Relaxed surfaces of Ni2SSe (R3m)

Miller indices refer to the conventional cell with roughly a = 9.8 Å, c = 6.4 Å. A slab's termination, or an adsorbate's site, needn't be the most stable one. Unless it was free, the lattice is the bulk crystal's, which may come from another functional.

A (10-10) slab (18 Ni, 9 S and 9 Se atoms), relaxed in RPBE with the first 16 atoms held:
36
Lattice="6.5326 0 0 0 9.9166 0 0 0 22.568" pbc="T T F"
Ni 5.967 3.648 9.83
Ni 5.967 6.268 9.83
Ni 2.896 3.688 9.853
Ni 2.896 6.229 9.853
S 2.178 0 11.514
Se 5.448 0 11.53
Se 1.093 3.297 11.545
Se 1.093 6.62 11.545
S 4.355 3.283 11.553
S 4.355 6.634 11.553
Ni 2.896 4.958 12.053
Ni 5.967 4.958 12.099
Ni 0.718 1.27 12.715
Ni 3.789 1.31 12.693
Ni 0.718 8.646 12.715
Ni 3.789 8.607 12.693
Ni 4.6 7.029 7.887
Se 2.986 1.603 8.631
Se 1.194 4.9 8.618
S 4.455 4.959 8.606
S 6.203 1.664 8.729
S 6.216 8.249 8.682
Se 2.931 8.374 8.708
Ni 4.754 0.028 9.138
Ni 1.211 0.139 9.188
Ni 5.395 6.937 13.727
Ni 1.424 3.636 13.946
Ni 1.329 6.343 14.149
S 2.203 1.605 14.424
S 6.186 4.947 14.38
S 2.204 8.334 14.432
Se 3.141 5.041 14.503
Se 5.498 1.572 14.686
Ni 0.675 9.906 14.87
Ni 3.795 9.904 14.858
Se 5.483 8.43 15.486

A (10-10) slab (18 Ni, 9 S and 9 Se atoms), relaxed in RPBE with the first 13 atoms held:
36
Lattice="6.5326 0 0 0 9.9166 0 0 0 22.568" pbc="T T F"
Ni 4.6 7.029 6.637
Se 2.986 1.603 7.381
Se 1.194 4.9 7.368
S 4.455 4.959 7.356
S 6.216 8.249 7.432
S 6.203 1.664 7.479
Se 2.931 8.374 7.458
Ni 4.754 0.028 7.888
Ni 1.211 0.139 7.938
Ni 5.967 3.648 8.58
Ni 2.896 3.688 8.603
Ni 2.896 6.229 8.603
Ni 5.967 6.268 8.58
Se 1.124 6.615 10.214
S 2.157 0.132 10.259
Se 1.064 3.291 10.282
S 4.339 3.268 10.273
Se 5.459 9.827 10.302
S 4.364 6.665 10.391
Ni 5.904 4.948 10.848
Ni 2.937 4.963 10.911
Ni 3.916 1.31 11.441
Ni 0.83 8.64 11.353
Ni 3.75 8.637 11.371
Ni 0.642 1.28 11.484
Ni 5.427 7.019 12.45
Ni 1.363 3.607 12.68
Ni 1.329 6.352 12.883
S 2.234 1.593 13.136
S 6.16 4.995 13.104
S 2.24 8.326 13.14
Se 3.069 4.982 13.329
Se 5.544 1.56 13.458
Ni 0.719 9.875 13.594
Ni 3.834 9.876 13.589
Se 5.529 8.434 14.283

A (10-10) slab with S added as an adsorbate (18 Ni, 10 S and 9 Se atoms), relaxed in RPBE with the first 23 atoms held:
37
Lattice="6.5326 0 0 0 9.9166 0 0 0 22.568" pbc="T T F"
Se 5.483 8.43 5.832
Ni 0.675 9.906 6.448
Ni 3.795 9.904 6.46
Se 5.498 1.572 6.632
Se 3.141 5.041 6.815
S 2.203 1.605 6.894
S 6.186 4.947 6.938
S 2.204 8.334 6.886
Ni 1.329 6.343 7.169
Ni 1.424 3.636 7.372
Ni 5.395 6.937 7.591
Ni 0.718 1.27 8.603
Ni 3.789 1.31 8.625
Ni 0.718 8.646 8.603
Ni 3.789 8.607 8.625
Ni 5.967 4.958 9.219
Ni 2.896 4.958 9.265
S 2.178 0 9.804
Se 5.448 0 9.788
Se 1.093 3.297 9.773
S 4.355 3.283 9.765
Se 1.093 6.62 9.773
S 4.355 6.634 9.765
Ni 2.931 3.648 11.514
Ni 5.977 3.657 11.503
Ni 2.852 6.195 11.482
Ni 6.036 6.291 11.525
Ni 1.19 0.125 12.246
Ni 4.81 0.072 12.167
S 6.219 1.701 12.627
Se 2.955 8.409 12.586
Se 3.008 1.585 12.731
Se 1.223 4.858 12.733
S 4.499 4.974 12.662
S 6.204 8.257 12.65
Ni 4.906 6.837 13.679
S 3.349 7.905 14.743

A (10-10) slab with S added as an adsorbate (18 Ni, 10 S and 9 Se atoms), relaxed in RPBE with the first 23 atoms held:
37
Lattice="6.5326 0 0 0 9.9166 0 0 0 22.568" pbc="T T F"
Se 5.483 8.43 5.832
Ni 0.675 9.906 6.448
Ni 3.795 9.904 6.46
Se 5.498 1.572 6.632
Se 3.141 5.041 6.815
S 2.203 1.605 6.894
S 6.186 4.947 6.938
S 2.204 8.334 6.886
Ni 1.329 6.343 7.169
Ni 1.424 3.636 7.372
Ni 5.395 6.937 7.591
Ni 0.718 1.27 8.603
Ni 3.789 1.31 8.625
Ni 0.718 8.646 8.603
Ni 3.789 8.607 8.625
Ni 5.967 4.958 9.219
Ni 2.896 4.958 9.265
S 2.178 0 9.804
Se 5.448 0 9.788
Se 1.093 3.297 9.773
S 4.355 3.283 9.765
Se 1.093 6.62 9.773
S 4.355 6.634 9.765
Ni 2.852 3.657 11.469
Ni 5.988 3.662 11.493
Ni 2.87 6.246 11.52
Ni 5.972 6.278 11.47
Ni 1.359 0.097 12.137
Ni 4.792 0.079 12.137
S 6.298 1.641 12.537
S 6.313 8.351 12.488
Se 3.076 8.374 12.629
Se 3.046 1.598 12.71
S 4.396 4.729 12.711
Se 1.17 4.945 12.704
Ni 4.386 6.662 13.573
S 5.952 7.855 14.474

A (10-10) slab (18 Ni, 9 S and 9 Se atoms), relaxed in RPBE with the first 23 atoms held:
36
Lattice="6.5326 0 0 0 9.9166 0 0 0 22.568" pbc="T T F"
Se 5.483 8.43 5.832
Ni 0.675 9.906 6.448
Ni 3.795 9.904 6.46
Se 5.498 1.572 6.632
Se 3.141 5.041 6.815
S 2.203 1.605 6.894
S 6.186 4.947 6.938
S 2.204 8.334 6.886
Ni 1.329 6.343 7.169
Ni 1.424 3.636 7.372
Ni 5.395 6.937 7.591
Ni 0.718 1.27 8.603
Ni 3.789 1.31 8.625
Ni 0.718 8.646 8.603
Ni 3.789 8.607 8.625
Ni 5.967 4.958 9.219
Ni 2.896 4.958 9.265
S 2.178 0 9.804
Se 5.448 0 9.788
Se 1.093 3.297 9.773
S 4.355 3.283 9.765
Se 1.093 6.62 9.773
S 4.355 6.634 9.765
Ni 5.956 3.649 11.514
Ni 2.932 3.669 11.511
Ni 2.831 6.236 11.506
Ni 6.041 6.245 11.459
Ni 1.254 0.137 12.112
Ni 4.745 0.011 12.185
S 6.211 1.643 12.579
S 6.26 8.267 12.567
Se 3.004 1.595 12.716
Se 1.203 4.851 12.724
S 4.467 5.003 12.713
Se 2.912 8.352 12.676
Ni 4.669 7.068 13.392
